Crystal record: Hf3Ta3W2C8 (P2/m)

This crystal was derived from Ti3MoC4 (R-3m; itself a constructed crystal) by replacing Ti by Ta, then replacing Mo by W, then replacing 50% of the Ta by Hf in an ordered pattern.

The geometry is from r2SCAN (our DFT code, 500 eV cutoff) under symmetry constraints. Values from the hybrid HSE06 (our DFT code) and PBEsol (our DFT code) follow a separate relaxation.

Computing times, on virtual CPUs of a shared AMD EPYC server
Method | k-points | One run
r2SCAN (our DFT code) | 10×6×3 | 2.3 min on 1 CPU
r2SCAN (VASP) | 10×6×3 | not given
PBEsol (our DFT code) | 10×6×3 | 87 s on 1 CPU
v2-sregTM (VASP) | 10×6×3 | not given
r2SCAN+SOC (our DFT code) | 10×6×3 | 2.4 min on 4 CPUs
HISS+SOC (our DFT code) | 10×6×3 | 8.7 min on 16 CPUs
HSE06 (our DFT code) | 10×6×3 | 2.5 min on 8 CPUs
One run is the wall time to compute the 16-atom cell from scratch, at fixed geometry with those k-points, plus any analysis of its bands, orbitals and charges, which differs between methods.

The formation energy's elemental references include diamond-cubic C. HSE06 tends to make a metal's bands too wide and its moments too large, so a GGA is often nearer to measurement. The density of states is a broadened average over interpolated bands, and can be 20% or more from the value at the Fermi level itself.

data_Hf3Ta3W2C8
_symmetry_space_group_name_H-M 'P2/m'
_symmetry_Int_Tables_number 10
_cell_length_a 5.506
_cell_length_b 3.183
_cell_length_c 10.516
_cell_angle_alpha 90
_cell_angle_beta 100.16
_cell_angle_gamma 90
loop_
_atom_site_label
_atom_site_fract_x
_atom_site_fract_y
_atom_site_fract_z
C1 0.1316 0 0.3815
C2 0.378 0.5 0.6177
C3 0.1243 0.5 0.872
C4 0.3758 0 0.128
Hf1 0 0 0
Ta1 0.5 0.5 0
Hf2 0.2489 0 0.7432
Ta2 0.2509 0.5 0.2533
W1 0 0.5 0.5
W2 0.5 0 0.5

Property | Method and value
Formation energy (eV/atom) | r2SCAN gives −0.681, HSE06 gives −0.638, PBEsol gives −0.623
Volume per atom (Å³) | r2SCAN gives 11.34, HSE06 gives 11.25, PBEsol gives 11.15
Density of states within 0.4 eV of E_F (states/eV per atom) | r2SCAN gives 0.28, HSE06 gives 0.23, PBEsol gives 0.30

It has no band gap in r2SCAN. It has none in HISS+SOC or HSE06 either.

At 0 K, the machine-learned potential MACE-MPA-0 finds it unstable, with imaginary vibration at the zone centre (down to 41i cm⁻¹). Its r2SCAN energy of mixing from Ta3WC4 and Hf3WC4 in the R-3m structure is −8 meV/atom.